Relaxed structures: FrSnAs

Films of FrSnAs with (10-10) faces were cut to different thicknesses. Each has the bulk's composition, and bare surfaces. Indices refer to the conventional cell of the ordered crystal (P63mc). The in-plane lattice was held at the bulk's, and all atoms relaxed.

FrSnAs (P63mc), relaxed in PBEsol:
{"group": "P6_3mc", "cell": {"a": 4.222, "c": 13.922}, "sites": [["As", "2b", "1/3", "2/3", 0.3152], ["Fr", "2b", "1/3", "2/3", 0.999], ["Sn", "2a", 0, 0, 0.2233]]}

The (10-10) surface of FrSnAs (P63mc), 3.7 Å film, relaxed in r2SCAN:
6
Lattice="4.2562 0 0 0 14.2856 0 0 0 15.4376" pbc="T T F"
As 0 2.485 6.116
Sn 2.128 4.026 6.253
Fr 0 7.239 6.723
Fr 0 0.096 8.715
Sn 2.128 11.169 9.185
As 0 9.628 9.322

The (10-10) surface of FrSnAs (P63mc), 3.7 Å film, relaxed in PBEsol:
6
Lattice="4.2221 0 0 0 13.9215 0 0 0 15.4376" pbc="T T F"
As 0 2.406 6.074
Sn 2.111 3.943 6.317
Fr 0 7.051 6.78
Fr 0 0.09 8.658
Sn 2.111 10.904 9.12
As 0 9.367 9.363

The (10-10) surface of FrSnAs (P63mc), 7.3 Å film, relaxed in r2SCAN:
12
Lattice="4.2562 0 0 0 14.2856 0 0 0 19.0941" pbc="T T F"
Fr 0 6.919 6.306
As 0 3.29 6.413
Fr 0 0.084 7.949
Sn 2.128 4.082 7.894
Sn 2.128 10.966 8.672
As 0 9.301 9.015
As 2.128 2.158 10.079
Sn 0 3.823 10.422
Fr 2.128 7.227 11.146
Sn 0 11.225 11.201
As 2.128 10.433 12.681
Fr 2.128 14.062 12.788

The (10-10) surface of FrSnAs (P63mc), 7.3 Å film, relaxed in PBEsol:
12
Lattice="4.2221 0 0 0 13.9215 0 0 0 19.0941" pbc="T T F"
As 0 3.151 6.372
Fr 0 6.749 6.355
Sn 2.111 3.968 7.84
Fr 0 0.072 8.025
Sn 2.111 10.757 8.808
As 0 9.064 9.025
As 2.111 2.103 10.069
Sn 0 3.796 10.286
Fr 2.111 7.033 11.069
Sn 0 10.928 11.255
As 2.111 10.111 12.722
Fr 2.111 13.709 12.739

The (10-10) surface of FrSnAs (P63mc), 11.0 Å film, relaxed in r2SCAN:
18
Lattice="4.2562 0 0 0 14.2856 0 0 0 22.7505" pbc="T T F"
Fr 0 7.042 6.098
As 0 3.424 6.315
Sn 2.128 4.121 7.763
Fr 0 0.267 8.005
Sn 2.128 11.007 8.578
As 0 9.346 8.962
As 2.128 2.601 10.018
Fr 2.128 6.883 10.575
Sn 0 10.843 11.304
Sn 0 3.7 11.446
Fr 2.128 14.026 12.175
As 2.128 9.744 12.733
As 0 2.204 13.789
Sn 2.128 3.865 14.172
Fr 0 7.41 14.745
Sn 2.128 11.264 14.988
As 0 10.567 16.436
Fr 0 14.185 16.653

The (10-10) surface of FrSnAs (P63mc), 11.0 Å film, relaxed in PBEsol:
18
Lattice="4.2221 0 0 0 13.9215 0 0 0 22.7505" pbc="T T F"
Fr 0 6.822 6.146
As 0 3.253 6.33
Sn 2.111 4.067 7.747
Fr 0 0.24 8.059
Sn 2.111 10.83 8.836
As 0 9.124 8.973
As 2.111 2.5 9.967
Fr 2.111 6.723 10.549
Sn 0 3.598 11.366
Sn 0 10.559 11.385
Fr 2.111 13.684 12.202
As 2.111 9.461 12.783
As 0 2.163 13.777
Sn 2.111 3.869 13.914
Fr 0 7.201 14.692
Sn 2.111 11.028 15.003
As 0 10.214 16.421
Fr 0 13.783 16.604

The (10-10) surface of FrSnAs (P63mc), 14.6 Å film, relaxed in r2SCAN:
24
Lattice="4.2562 0 0 0 14.2856 0 0 0 26.407" pbc="T T F"
As 0 4.002 5.885
Fr 0 7.666 6.377
Fr 0 0.599 7.089
Sn 2.128 4.359 7.442
Sn 2.128 10.803 8.346
As 2.128 2.456 9.392
As 0 10.003 9.772
Fr 2.128 6.918 10.586
Sn 0 3.529 10.774
Fr 2.128 13.669 11.388
Sn 0 10.515 12.502
As 0 1.908 12.984
As 2.128 9.051 13.423
Sn 2.128 3.373 13.905
Fr 0 6.526 15.019
Sn 2.128 10.672 15.633
Fr 0 14.06 15.821
As 2.128 2.86 16.635
As 0 9.599 17.015
Sn 0 3.66 18.061
Sn 0 11.502 18.965
Fr 2.128 7.742 19.318
Fr 2.128 0.523 20.03
As 2.128 11.145 20.522

The (10-10) surface of FrSnAs (P63mc), 14.6 Å film, relaxed in PBEsol:
24
Lattice="4.2221 0 0 0 13.9215 0 0 0 26.407" pbc="T T F"
As 0 3.902 5.946
Fr 0 7.488 6.474
Fr 0 0.58 7.165
Sn 2.111 4.276 7.514
Sn 2.111 10.559 8.399
As 2.111 2.358 9.425
As 0 9.754 9.835
Fr 2.111 6.752 10.607
Sn 0 3.444 10.797
Fr 2.111 13.305 11.41
Sn 0 10.257 12.55
As 0 1.805 12.977
As 2.111 8.765 13.43
Sn 2.111 3.296 13.857
Fr 0 6.344 14.997
Sn 2.111 10.405 15.61
Fr 0 13.713 15.8
As 2.111 2.793 16.572
As 0 9.319 16.982
Sn 0 3.598 18.008
Sn 0 11.237 18.893
Fr 2.111 7.541 19.242
Fr 2.111 0.527 19.933
As 2.111 10.863 20.461
